Relaxed structures from a DFT study of W on In's site next to a vacancy of Ga in InGaZnO4 (P2/m)

They can include metastable forms and reference structures, such as a clean host or a free molecule. Learned potentials proposed many of the starting structures, and made any amorphous part.

A periodic cell (Ga23In23O96WZn24, charge +2, net moment 2 μB), relaxed in HSE06:
167
Lattice="-9.4983 3.2922 -8.6329 -2.0037 -9.8765 8.6329 -7.7547 6.5843 8.6329" pbc="T T T"
O -11.455 4.933 -5.421
O -8.651 3.205 -5.317
In -10.477 -0.008 -4.304
In -7.631 1.629 -4.295
In -10.509 3.282 -4.28
O -6.633 0.001 -3.302
O -12.445 3.253 -3.331
O -9.572 -1.674 -3.165
O -9.558 1.622 -3.165
Zn -12.432 -0.086 -1.407
Zn -6.691 3.307 -1.405
Zn -12.437 3.356 -1.354
Zn -6.697 -0.006 -1.32
Ga -3.8 1.614 -1.261
Ga -9.544 4.941 -1.289
Zn -12.423 6.621 -1.295
Ga -9.543 -1.659 -1.219
Ga -9.562 1.644 -1.224
Ga -15.291 8.279 -1.202
O -10.468 3.311 -1.081
O -10.479 -0.026 -1.033
O -4.714 -0.023 -0.996
O -10.433 -3.343 -0.949
O -7.713 -1.637 -0.924
O -13.229 1.622 -0.866
O -7.697 1.656 -0.94
O -13.452 4.974 -0.944
O -9.555 1.662 0.886
O -3.797 1.662 0.947
O -15.313 4.913 0.884
O -9.535 4.939 0.922
O -15.294 8.221 0.922
O -6.774 -3.277 1.011
O -3.806 -1.68 1.037
O -9.53 -1.64 0.973
O -1.047 0.008 1.033
O -12.559 3.281 1.031
O -6.78 3.297 1.033
O -12.543 6.582 1.044
O -12.553 -3.287 1.056
O -12.566 0.005 1.058
O -6.814 -0.007 1.113
Ga -1.948 -1.65 1.235
Ga -7.707 1.662 1.208
Ga -13.461 4.93 1.242
Zn -10.561 -6.59 1.319
Ga -7.661 -4.888 1.309
Zn -10.561 -3.289 1.326
Ga -7.697 -1.664 1.318
Ga -13.459 -1.639 1.258
Zn -10.579 0.014 1.294
Zn -4.813 -0.001 1.292
Ga -13.491 1.645 1.292
Zn -10.575 3.307 1.32
Zn -16.309 6.575 1.343
Zn -4.849 -3.294 1.418
O -9.481 -4.939 1.466
O -1.932 -1.666 3.187
O -13.488 -1.644 3.193
O -13.418 1.653 3.227
O -7.728 1.678 3.165
O -13.468 4.925 3.187
O -7.692 4.944 3.178
O -13.468 8.206 3.182
O -10.625 -3.236 3.348
O -7.66 -1.769 3.271
O -10.608 0.038 3.29
O -4.866 -0.023 3.312
O -16.344 3.31 3.316
O -10.613 3.308 3.309
O -4.857 3.304 3.328
O -16.343 6.558 3.326
O -10.591 6.58 3.311
O -7.463 -4.699 3.419
O -5.085 -3.324 3.467
In -9.636 -4.963 4.077
In -6.735 -6.645 4.236
In -3.813 -4.973 4.191
In -3.853 -1.665 4.201
In -6.793 0.012 4.184
In -12.515 -3.289 4.347
In -9.642 -1.595 4.258
In -12.506 0.003 4.317
In -15.355 1.65 4.262
In -3.882 1.641 4.311
In -9.638 1.673 4.309
In -12.506 3.297 4.338
In -6.758 3.302 4.329
In -9.625 4.939 4.313
In -12.503 6.565 4.292
In -15.382 -1.648 4.373
In -15.377 4.929 4.359
W -6.723 -3.383 4.855
O -8.635 -6.52 5.223
O -8.56 -3.244 5.23
O -2.872 -6.589 5.307
O -5.703 -4.931 5.35
O -14.414 -3.299 5.344
O -2.934 -3.306 5.251
O -5.966 -1.819 5.281
O -14.405 0.022 5.338
O -8.633 0.008 5.296
O -8.654 3.299 5.332
O -5.806 -8.249 5.425
O -11.521 -4.936 5.401
O -11.553 -1.614 5.444
O -17.3 1.648 5.383
O -11.547 1.645 5.448
O -5.824 1.609 5.416
O -14.413 3.273 5.351
O -11.557 4.94 5.442
O -6.867 -3.621 6.896
Ga -17.303 1.656 7.239
Zn -2.927 -6.616 7.3
Zn -8.754 0.016 7.274
Zn -14.456 0.051 7.307
Ga -5.774 1.756 7.347
Zn -14.465 3.293 7.348
Zn -8.697 3.302 7.326
Zn -8.699 6.584 7.344
Zn -8.719 -3.292 7.417
Ga -11.565 -1.633 7.39
Ga -11.581 1.666 7.372
Ga -11.571 4.921 7.373
O -6.718 -6.633 7.531
Ga -5.795 -5.016 7.473
O -12.453 -3.289 7.565
O -12.484 0.026 7.639
O -6.807 0.201 7.574
O -12.478 3.293 7.598
O -6.711 3.354 7.569
O -3.971 -8.232 7.694
O -9.718 -4.951 7.681
O -3.955 -4.974 7.682
O -15.439 -1.595 7.745
O -9.715 -1.642 7.662
O -18.193 0.075 7.675
O -9.755 1.657 7.73
O -9.744 4.941 7.732
O -15.543 1.645 7.803
O -5.834 -4.887 9.472
O -11.528 -1.654 9.537
O -8.749 -3.294 9.604
O -5.804 -1.66 9.722
O -8.772 -0.004 9.658
O -11.555 1.677 9.669
O -8.774 3.297 9.653
O -14.554 0.042 9.82
Ga -9.693 1.655 9.837
Ga -3.961 -8.228 9.901
Ga -9.702 -4.95 9.862
Ga -15.455 -1.636 9.872
Ga -9.69 -1.643 9.869
Zn -12.551 -0.004 9.933
Zn -6.829 -6.585 9.978
Zn -12.556 -3.299 9.956
Zn -6.801 -3.25 10.039
Zn -6.795 -0.034 9.966
O -9.692 -1.668 11.802
O -9.665 1.652 11.795
O -12.58 -0.044 11.937
O -6.859 -3.323 11.983
In -8.762 -3.311 12.94
In -8.746 0 12.902
In -11.614 -1.671 12.971
O -10.636 -3.306 13.981
O -7.809 -4.916 14.114

A periodic cell (Ga23In23O96WZn24, charge +1, net moment 1 μB), relaxed in HSE06:
167
Lattice="-9.4983 3.2922 -8.6329 -2.0037 -9.8765 8.6329 -7.7547 6.5843 8.6329" pbc="T T T"
O -11.46 4.937 -5.421
O -8.654 3.206 -5.316
In -10.482 -0.005 -4.297
In -7.631 1.63 -4.288
In -10.513 3.285 -4.279
O -6.641 -0.01 -3.31
O -12.444 3.259 -3.325
O -9.57 -1.683 -3.193
O -9.565 1.631 -3.159
Zn -12.431 -0.083 -1.386
Zn -6.693 3.309 -1.407
Ga -9.535 -1.666 -1.263
Zn -6.702 -0.016 -1.329
Ga -3.799 1.611 -1.254
Zn -12.451 3.375 -1.34
Ga -9.546 4.944 -1.294
Zn -12.442 6.605 -1.287
Ga -9.561 1.648 -1.222
Ga -15.29 8.262 -1.196
O -10.471 3.315 -1.081
O -10.423 -3.344 -0.951
O -10.467 -0.035 -1.038
O -4.715 -0.025 -1
O -13.485 4.972 -0.951
O -7.717 -1.647 -0.931
O -13.229 1.63 -0.86
O -7.694 1.655 -0.948
O -9.551 1.662 0.881
O -3.795 1.656 0.945
O -9.532 4.941 0.926
O -15.287 8.244 0.921
O -6.775 -3.277 1.011
O -3.809 -1.682 1.021
O -9.52 -1.643 0.994
O -12.553 -0.004 1.036
O -1.045 0.009 1.035
O -12.542 3.29 1.03
O -6.78 3.296 1.027
O -15.243 4.999 1.03
O -12.515 6.597 1.037
O -12.551 -3.288 1.053
O -6.813 -0.013 1.097
Ga -1.946 -1.656 1.236
Ga -7.704 1.657 1.215
Zn -10.558 -6.583 1.319
Ga -7.663 -4.887 1.284
Zn -10.557 -3.286 1.319
Ga -7.692 -1.667 1.331
Ga -13.457 -1.64 1.256
Zn -10.57 0.007 1.289
Zn -4.817 -0.004 1.304
Ga -13.47 1.648 1.294
Zn -10.569 3.309 1.328
Ga -13.436 4.951 1.269
Zn -16.302 6.586 1.342
Zn -4.854 -3.296 1.428
O -9.478 -4.934 1.49
O -1.943 -1.658 3.189
O -13.487 -1.641 3.187
O -13.376 1.657 3.226
O -7.722 1.671 3.163
O -16.343 3.317 3.243
O -13.404 4.929 3.219
O -7.69 4.936 3.182
O -13.463 8.202 3.185
O -10.631 -3.234 3.345
O -7.641 -1.774 3.284
O -10.619 0.04 3.279
O -4.872 -0.029 3.318
O -10.602 3.308 3.316
O -4.851 3.309 3.319
O -16.357 6.59 3.337
O -10.584 6.577 3.327
O -7.458 -4.694 3.423
O -5.078 -3.328 3.469
In -9.634 -4.96 4.065
In -6.733 -6.644 4.223
In -3.812 -4.972 4.209
In -3.857 -1.664 4.217
In -9.645 -1.591 4.244
In -6.789 0.017 4.244
In -15.357 1.665 4.169
In -12.504 0.007 4.323
In -3.891 1.645 4.324
In -9.636 1.67 4.309
In -6.752 3.298 4.336
In -15.373 4.922 4.277
In -9.618 4.934 4.329
In -12.494 6.565 4.319
In -12.518 -3.286 4.352
In -15.383 -1.644 4.371
In -12.493 3.297 4.365
W -6.73 -3.384 4.855
O -8.632 -6.518 5.219
O -8.567 -3.24 5.228
O -2.849 -6.592 5.295
O -14.414 -3.292 5.344
O -2.936 -3.296 5.271
O -5.954 -1.832 5.288
O -14.417 0.042 5.312
O -8.661 0.004 5.268
O -14.427 3.27 5.322
O -8.649 3.293 5.339
O -5.803 -8.242 5.431
O -11.52 -4.936 5.394
O -5.704 -4.935 5.352
O -11.557 -1.614 5.439
O -5.819 1.626 5.398
O -17.294 1.658 5.352
O -11.542 1.643 5.457
O -11.538 4.94 5.465
O -6.88 -3.634 6.894
Ga -17.3 1.657 7.201
Zn -2.917 -6.62 7.283
Zn -8.665 0.014 7.266
Zn -14.46 0.052 7.276
Zn -14.469 3.293 7.312
Zn -8.68 3.277 7.34
Zn -8.73 -3.278 7.416
Ga -11.564 -1.632 7.389
Ga -11.575 1.66 7.385
Ga -5.839 1.666 7.369
Ga -11.565 4.915 7.396
Zn -8.694 6.576 7.354
O -6.72 -6.638 7.535
Ga -5.796 -5.021 7.467
O -12.455 -3.291 7.547
O -12.495 0.022 7.631
O -12.487 3.289 7.583
O -6.703 3.343 7.58
O -3.968 -8.231 7.692
O -3.953 -4.983 7.67
O -9.721 -4.949 7.674
O -15.434 -1.588 7.742
O -9.716 -1.626 7.664
O -18.184 0.08 7.665
O -6.849 0.224 7.714
O -9.755 1.646 7.738
O -9.734 4.932 7.744
O -15.547 1.646 7.801
O -5.83 -4.894 9.464
O -11.545 -1.659 9.532
O -8.757 -3.297 9.6
Zn -6.777 -0.013 9.728
O -11.571 1.681 9.654
O -8.776 3.294 9.665
O -5.776 -1.691 9.802
O -14.555 0.047 9.833
O -8.839 -0.011 9.759
Ga -9.702 1.648 9.829
Ga -3.959 -8.227 9.904
Ga -9.701 -4.951 9.868
Ga -15.449 -1.635 9.871
Ga -9.707 -1.642 9.869
Zn -12.553 -0.004 9.932
Zn -6.828 -6.586 9.976
Zn -12.549 -3.299 9.972
Zn -6.808 -3.257 10.029
O -9.714 -1.703 11.81
O -9.691 1.683 11.801
O -12.574 -0.045 11.939
O -6.872 -3.342 11.973
In -8.735 0 12.817
In -8.762 -3.316 12.949
In -11.607 -1.673 12.979
O -10.634 -3.313 13.996
O -7.807 -4.917 14.117

A periodic cell (Ga23In23O96WZn24, charge +2, net moment 2 μB), relaxed in DD-r2SCAN (24.7% exact exchange):
167
Lattice="-9.4467 3.2725 -8.5453 -1.9887 -9.8174 8.5453 -7.7065 6.545 8.5453" pbc="T T T"
O -11.389 4.903 -5.378
O -8.604 3.18 -5.272
In -10.418 -0.011 -4.268
In -7.588 1.617 -4.255
In -10.45 3.261 -4.243
O -6.594 -0.001 -3.268
O -12.372 3.235 -3.301
O -9.52 -1.666 -3.13
O -9.505 1.608 -3.136
Zn -12.36 -0.094 -1.392
Zn -6.652 3.284 -1.388
Zn -6.656 -0.01 -1.301
Zn -12.363 3.341 -1.339
Ga -9.49 4.909 -1.276
Zn -12.349 6.583 -1.283
Ga -9.489 -1.651 -1.202
Ga -9.508 1.631 -1.212
Ga -3.781 1.604 -1.245
Ga -15.205 8.226 -1.191
O -10.408 3.287 -1.075
O -10.421 -0.029 -1.022
O -4.687 -0.025 -0.986
O -10.37 -3.325 -0.937
O -7.669 -1.63 -0.917
O -13.169 1.611 -0.886
O -7.654 1.641 -0.937
O -13.373 4.948 -0.943
O -9.498 1.65 0.873
O -3.774 1.654 0.928
O -15.224 4.875 0.858
O -9.478 4.907 0.904
O -15.203 8.167 0.91
O -12.482 -3.267 1.032
O -6.731 -3.261 0.99
O -3.779 -1.672 1.018
O -9.47 -1.631 0.967
O -12.497 0.006 1.026
O -1.04 0.005 1.014
O -12.488 3.257 1.001
O -6.74 3.275 1.01
O -12.47 6.54 1.028
O -6.776 -0.012 1.1
Ga -13.383 -1.629 1.229
Ga -1.931 -1.643 1.213
Ga -7.661 1.65 1.186
Ga -13.383 4.898 1.217
Zn -10.5 -6.553 1.293
Ga -7.611 -4.86 1.299
Zn -10.502 -3.273 1.299
Ga -7.646 -1.66 1.294
Zn -10.522 0.012 1.267
Zn -4.785 -0.001 1.265
Ga -13.415 1.634 1.265
Zn -10.517 3.285 1.291
Zn -16.211 6.529 1.317
O -9.423 -4.912 1.447
Zn -4.817 -3.277 1.385
O -1.918 -1.659 3.147
O -13.41 -1.633 3.149
O -7.681 1.667 3.125
O -13.391 4.891 3.145
O -7.647 4.912 3.135
O -13.389 8.155 3.145
O -7.6 -1.78 3.241
O -10.547 0.035 3.246
O -13.339 1.642 3.184
O -10.567 -3.216 3.301
O -4.834 -0.021 3.265
O -16.248 3.29 3.282
O -10.552 3.286 3.264
O -4.828 3.285 3.282
O -16.244 6.513 3.285
O -10.528 6.538 3.268
O -7.417 -4.674 3.367
O -5.058 -3.304 3.419
In -9.579 -4.933 4.023
In -3.79 -4.947 4.138
In -6.747 0.012 4.138
In -6.693 -6.606 4.191
In -3.83 -1.654 4.156
In -9.587 -1.589 4.209
In -15.265 1.637 4.215
In -12.429 6.522 4.241
In -12.443 -3.27 4.294
In -15.292 -1.638 4.321
In -12.433 0.002 4.267
In -3.858 1.632 4.258
In -9.581 1.661 4.258
In -12.432 3.275 4.29
In -6.716 3.282 4.279
In -15.285 4.898 4.318
In -9.568 4.906 4.264
W -6.681 -3.35 4.792
O -8.584 -6.479 5.167
O -2.917 -3.291 5.191
O -8.517 -3.234 5.171
O -5.914 -1.794 5.226
O -8.581 0.003 5.233
O -2.854 -6.551 5.253
O -11.45 -4.908 5.341
O -5.672 -4.906 5.287
O -14.329 -3.28 5.285
O -14.32 0.021 5.284
O -17.198 1.635 5.328
O -14.326 3.248 5.3
O -8.603 3.276 5.275
O -5.77 -8.203 5.369
O -11.487 -1.606 5.385
O -11.479 1.633 5.391
O -5.787 1.6 5.357
O -11.489 4.909 5.386
O -6.815 -3.582 6.825
Zn -2.903 -6.58 7.231
Zn -8.703 0.008 7.2
Zn -14.368 0.051 7.24
Ga -17.2 1.643 7.172
Zn -8.665 -3.274 7.327
Ga -11.5 -1.627 7.314
Ga -11.511 1.652 7.3
Ga -5.736 1.74 7.275
Zn -14.375 3.268 7.279
Zn -8.641 3.279 7.252
Ga -11.502 4.89 7.304
Zn -8.642 6.54 7.271
O -6.675 -6.591 7.447
Ga -5.759 -4.984 7.382
O -12.378 -3.273 7.485
O -6.755 0.176 7.455
O -12.4 3.27 7.524
O -6.669 3.329 7.489
O -3.945 -8.187 7.61
O -9.658 -4.921 7.595
O -3.932 -4.949 7.594
O -9.66 -1.638 7.575
O -12.408 0.023 7.56
O -18.083 0.072 7.598
O -9.694 1.643 7.643
O -9.684 4.908 7.646
O -15.349 -1.587 7.659
O -15.452 1.633 7.724
O -5.797 -4.856 9.367
O -11.455 -1.647 9.435
O -8.695 -3.276 9.499
O -8.711 -0.008 9.541
O -8.717 3.273 9.547
O -5.768 -1.648 9.613
O -11.478 1.663 9.567
Ga -9.639 -4.922 9.748
O -14.466 0.038 9.711
Ga -9.626 1.64 9.726
Ga -3.932 -8.18 9.785
Zn -12.481 -3.282 9.84
Ga -15.359 -1.629 9.764
Ga -9.627 -1.636 9.755
Zn -12.476 -0.009 9.82
Zn -6.786 -6.541 9.859
Zn -6.76 -3.23 9.915
Zn -6.753 -0.035 9.868
O -9.63 -1.657 11.673
O -9.6 1.636 11.666
O -6.813 -3.303 11.849
O -12.502 -0.048 11.806
In -8.706 -3.293 12.799
In -11.541 -1.664 12.835
In -8.691 -0.003 12.772
O -10.567 -3.289 13.836
O -7.76 -4.888 13.968

A periodic cell (Ga23In23O96WZn24, charge +1, net moment 1 μB), relaxed in DD-r2SCAN (24.7% exact exchange):
167
Lattice="-9.4467 3.2725 -8.5453 -1.9887 -9.8174 8.5453 -7.7065 6.545 8.5453" pbc="T T T"
O -11.396 4.907 -5.375
O -8.611 3.182 -5.269
In -10.425 -0.006 -4.258
In -7.589 1.619 -4.246
In -10.455 3.264 -4.238
O -6.604 -0.014 -3.276
O -12.373 3.242 -3.292
O -9.518 -1.676 -3.162
O -9.513 1.617 -3.128
Zn -12.36 -0.089 -1.367
Zn -6.656 3.286 -1.39
Zn -6.663 -0.02 -1.309
Zn -12.38 3.36 -1.323
Ga -9.494 4.911 -1.279
Zn -12.37 6.569 -1.272
Ga -9.482 -1.658 -1.248
Ga -9.508 1.635 -1.208
Ga -3.782 1.601 -1.238
Ga -15.205 8.212 -1.183
O -10.412 3.29 -1.073
O -10.408 -0.038 -1.027
O -4.69 -0.025 -0.989
O -10.361 -3.325 -0.937
O -7.675 -1.64 -0.922
O -13.175 1.62 -0.876
O -7.653 1.641 -0.943
O -13.408 4.947 -0.942
O -3.774 1.647 0.929
O -9.494 1.65 0.871
O -9.478 4.909 0.909
O -15.198 8.194 0.91
O -12.481 -3.267 1.031
O -6.733 -3.258 0.993
O -3.786 -1.672 1.007
O -9.461 -1.633 0.993
O -12.484 -0.003 1.004
O -1.04 0.007 1.017
O -12.472 3.266 1
O -6.743 3.273 1.008
O -15.157 4.967 1.008
O -12.445 6.557 1.022
O -6.777 -0.017 1.084
Ga -13.382 -1.629 1.231
Ga -1.933 -1.647 1.217
Ga -7.658 1.644 1.198
Ga -13.358 4.918 1.241
Zn -10.499 -6.543 1.294
Ga -7.615 -4.857 1.281
Zn -10.499 -3.269 1.293
Ga -7.642 -1.662 1.311
Zn -10.513 0.005 1.265
Zn -4.792 -0.004 1.282
Ga -13.392 1.637 1.269
Zn -10.512 3.286 1.302
Zn -16.21 6.546 1.316
Zn -4.826 -3.276 1.399
O -9.422 -4.907 1.476
O -13.41 -1.629 3.146
O -7.676 1.658 3.128
O -7.648 4.904 3.141
O -13.386 8.15 3.148
O -1.932 -1.649 3.151
O -10.56 0.039 3.238
O -13.292 1.647 3.184
O -16.25 3.3 3.197
O -13.326 4.895 3.175
O -10.576 -3.212 3.299
O -7.581 -1.783 3.259
O -4.844 -0.026 3.277
O -10.542 3.287 3.274
O -4.823 3.291 3.276
O -16.262 6.549 3.295
O -10.522 6.536 3.286
O -7.414 -4.668 3.372
O -5.053 -3.307 3.425
In -9.58 -4.93 4.011
In -15.269 1.653 4.109
In -6.693 -6.604 4.177
In -3.791 -4.945 4.164
In -3.836 -1.651 4.175
In -9.592 -1.586 4.196
In -6.744 0.018 4.213
In -15.283 4.892 4.229
In -12.447 -3.266 4.302
In -15.295 -1.633 4.322
In -12.433 0.007 4.278
In -3.868 1.638 4.273
In -9.581 1.658 4.262
In -12.421 3.276 4.319
In -6.713 3.278 4.288
In -9.563 4.902 4.281
In -12.422 6.524 4.269
W -6.69 -3.35 4.795
O -2.83 -6.554 5.242
O -8.582 -6.476 5.163
O -2.921 -3.279 5.215
O -8.527 -3.231 5.171
O -5.902 -1.81 5.239
O -8.612 -0.003 5.213
O -11.45 -4.907 5.337
O -5.677 -4.911 5.291
O -14.33 -3.271 5.288
O -14.336 0.046 5.257
O -17.192 1.649 5.293
O -5.781 1.621 5.346
O -14.347 3.246 5.265
O -8.6 3.271 5.284
O -5.769 -8.194 5.376
O -11.492 -1.605 5.383
O -11.475 1.631 5.403
O -11.472 4.91 5.41
O -6.831 -3.595 6.827
Ga -17.196 1.646 7.129
Zn -2.894 -6.584 7.216
Zn -8.615 0.008 7.197
Zn -14.376 0.057 7.209
Zn -14.384 3.268 7.242
Zn -8.68 -3.259 7.328
Ga -11.5 -1.624 7.315
Ga -11.508 1.648 7.317
Ga -5.803 1.655 7.302
Zn -8.627 3.255 7.268
Ga -11.499 4.885 7.326
Zn -8.638 6.533 7.283
Ga -5.762 -4.989 7.378
O -6.681 -6.596 7.455
O -12.382 -3.275 7.47
O -12.414 3.268 7.508
O -6.663 3.322 7.505
O -3.944 -8.185 7.61
O -3.933 -4.958 7.582
O -9.663 -4.921 7.591
O -9.663 -1.62 7.581
O -12.423 0.02 7.553
O -18.076 0.081 7.588
O -6.803 0.212 7.623
O -15.345 -1.577 7.657
O -15.458 1.635 7.724
O -9.696 1.633 7.654
O -9.677 4.9 7.659
O -5.794 -4.863 9.36
O -11.476 -1.652 9.431
O -8.706 -3.28 9.496
Zn -6.739 -0.016 9.627
O -11.499 1.669 9.55
O -8.724 3.273 9.561
O -5.739 -1.682 9.711
O -14.469 0.044 9.729
O -8.786 -0.014 9.65
Ga -9.64 1.636 9.722
Ga -3.932 -8.178 9.79
Ga -9.641 -4.923 9.755
Ga -15.356 -1.626 9.763
Ga -9.647 -1.637 9.756
Zn -12.48 -0.007 9.821
Zn -6.787 -6.543 9.859
Zn -12.477 -3.283 9.858
Zn -6.772 -3.239 9.905
O -9.657 -1.695 11.682
O -9.631 1.672 11.674
O -6.832 -3.326 11.84
O -12.496 -0.047 11.81
In -8.682 -0.002 12.68
In -8.708 -3.297 12.811
In -11.536 -1.665 12.846
O -10.568 -3.295 13.854
O -7.76 -4.888 13.974

A periodic cell (Ga23In23O96WZn24, charge +2, net moment 2 μB), relaxed in r2SCAN:
167
Lattice="-9.5138 3.2959 -8.5977 -2.0024 -9.8877 8.5977 -7.7605 6.5918 8.5977" pbc="T T T"
O -11.478 4.927 -5.398
O -8.682 3.196 -5.309
In -10.501 -0.008 -4.272
In -7.643 1.633 -4.279
In -10.533 3.28 -4.246
O -6.652 -0.01 -3.296
O -12.469 3.255 -3.267
O -9.568 -1.706 -3.189
O -9.571 1.62 -3.146
Zn -6.701 3.305 -1.401
Zn -12.489 -0.036 -1.333
Zn -6.71 -0.014 -1.319
Zn -12.512 3.325 -1.282
Ga -9.567 4.936 -1.276
Zn -12.447 6.623 -1.274
Ga -9.556 -1.671 -1.237
Ga -9.584 1.64 -1.212
Ga -3.808 1.61 -1.245
Ga -15.309 8.287 -1.198
O -10.502 3.306 -1.071
O -10.499 -0.041 -1.04
O -4.732 -0.026 -0.997
O -10.44 -3.358 -0.948
O -7.723 -1.648 -0.933
O -7.707 1.652 -0.943
O -13.497 4.981 -0.931
O -13.31 1.63 -0.818
O -9.567 1.652 0.877
O -3.801 1.651 0.936
O -9.544 4.948 0.908
O -15.31 8.249 0.908
O -12.557 -3.313 1.037
O -6.771 -3.281 0.99
O -9.536 -1.656 0.961
O -3.818 -1.692 0.995
O -1.042 0 1.015
O -12.54 3.322 1.007
O -6.782 3.291 1.017
O -15.302 4.984 0.981
O -12.537 6.611 1.015
O -12.549 -0.049 1.064
O -6.816 -0.017 1.097
Ga -13.468 -1.67 1.242
Ga -1.956 -1.652 1.228
Ga -13.45 1.634 1.187
Ga -7.712 1.654 1.191
Ga -13.449 4.964 1.236
Zn -10.575 -6.587 1.299
Ga -7.664 -4.887 1.287
Zn -10.571 -3.302 1.304
Ga -7.701 -1.673 1.298
Zn -10.577 -0.008 1.275
Zn -4.821 -0.01 1.283
Zn -10.569 3.31 1.3
Zn -16.34 6.614 1.319
Zn -4.859 -3.297 1.426
O -9.483 -4.947 1.505
O -13.412 1.658 3.145
O -7.737 1.67 3.145
O -7.699 4.943 3.149
O -13.507 -1.666 3.174
O -1.954 -1.668 3.176
O -16.351 3.304 3.156
O -13.448 4.937 3.172
O -13.484 8.21 3.159
O -10.65 -3.233 3.318
O -7.668 -1.78 3.255
O -10.601 0.036 3.265
O -4.86 -0.032 3.293
O -10.611 3.308 3.28
O -4.858 3.299 3.298
O -16.378 6.58 3.294
O -10.597 6.588 3.287
O -7.454 -4.692 3.4
O -5.085 -3.329 3.456
In -9.648 -4.971 4.026
In -6.737 -6.651 4.202
In -3.812 -4.978 4.196
In -3.868 -1.671 4.238
In -9.654 -1.603 4.246
In -6.794 0.002 4.176
In -15.36 1.65 4.163
In -12.531 -3.3 4.341
In -15.398 -1.655 4.345
In -12.518 0.002 4.264
In -3.888 1.636 4.307
In -9.644 1.673 4.299
In -12.512 3.295 4.311
In -6.763 3.3 4.299
In -15.39 4.934 4.27
In -9.632 4.943 4.299
In -12.508 6.575 4.289
W -6.736 -3.39 4.841
O -8.641 -6.52 5.197
O -8.587 -3.253 5.219
O -2.848 -6.603 5.281
O -5.703 -4.952 5.344
O -14.437 -3.306 5.338
O -2.935 -3.314 5.274
O -5.976 -1.813 5.271
O -14.422 0.037 5.289
O -8.638 0.004 5.298
O -17.295 1.663 5.31
O -14.455 3.269 5.287
O -8.656 3.299 5.323
O -5.808 -8.252 5.406
O -11.527 -4.949 5.381
O -11.568 -1.612 5.42
O -11.566 1.639 5.418
O -5.841 1.605 5.395
O -11.562 4.941 5.426
O -6.882 -3.63 6.887
Ga -17.316 1.66 7.167
Zn -2.916 -6.629 7.267
Zn -8.697 0.015 7.261
Zn -14.47 0.061 7.253
Ga -11.598 1.665 7.348
Ga -5.819 1.713 7.319
Zn -14.485 3.294 7.288
Zn -8.701 3.3 7.309
Zn -8.702 6.587 7.318
Ga -5.794 -5.034 7.428
Zn -8.743 -3.297 7.371
Ga -11.581 -1.632 7.36
Ga -11.587 4.92 7.362
O -6.732 -6.648 7.512
O -12.469 -3.295 7.529
O -12.511 3.291 7.538
O -9.728 -4.964 7.648
O -3.948 -4.989 7.647
O -9.719 -1.633 7.631
O -12.512 0.025 7.609
O -18.207 0.088 7.634
O -6.715 3.352 7.557
O -3.97 -8.244 7.654
O -15.449 -1.583 7.701
O -6.842 0.231 7.731
O -9.762 1.648 7.69
O -9.748 4.945 7.693
O -15.564 1.649 7.764
O -5.835 -4.902 9.429
O -8.746 -3.302 9.546
O -11.547 -1.654 9.485
O -5.789 -1.672 9.647
O -8.805 -0.006 9.642
O -11.577 1.689 9.603
O -8.781 3.304 9.597
Zn -6.794 0.007 9.744
Ga -9.702 -4.963 9.799
Ga -9.704 -1.654 9.804
Ga -15.463 -1.624 9.818
O -14.562 0.052 9.784
Ga -9.712 1.661 9.78
Ga -3.959 -8.249 9.854
Zn -6.832 -6.601 9.917
Zn -12.561 -3.3 9.905
Zn -6.802 -3.262 9.947
Zn -12.564 0.001 9.877
O -9.705 -1.687 11.734
O -9.682 1.671 11.734
O -6.857 -3.337 11.884
O -12.579 -0.041 11.874
In -8.743 -0.004 12.777
In -8.763 -3.319 12.866
In -11.617 -1.674 12.919
O -10.632 -3.313 13.929
O -7.81 -4.919 14.05
